Relaxed surfaces of K2InBi2 (C2/m)

Miller indices refer to the conventional cell with roughly a = 14.4 Å, b = 5.1 Å, c = 11.7 Å, beta = 118.9°. A slab's termination, or an adsorbate's site, needn't be the most stable one. Unless it was free, the lattice is the bulk crystal's, which may come from another functional.

A (20-1) slab (8 Bi, 4 In and 8 K atoms), relaxed in r2SCAN+rVV10:
20
Lattice="5.1315 0 0 2.5657 10.6488 0 0 0 26.7052" pbc="T T F"
K 5.131 9.929 7.768
Bi 5.131 1.837 8.19
K 5.131 5.331 8.384
Bi 2.566 7.692 8.989
In 2.566 2.696 9.651
In 2.566 10.374 10.356
Bi 2.566 5.409 11.062
K 5.131 7.778 11.715
Bi 2.566 0.577 11.818
K 5.131 3.264 12.265
K 5.131 0.068 14.44
Bi 2.566 2.755 14.887
K 2.566 6.203 14.99
Bi 5.131 8.571 15.644
In 5.131 3.607 16.349
In 2.566 0.636 17.054
Bi 5.131 6.289 17.716
K 2.566 8.649 18.322
Bi 5.131 1.495 18.515
K 2.566 4.052 18.937
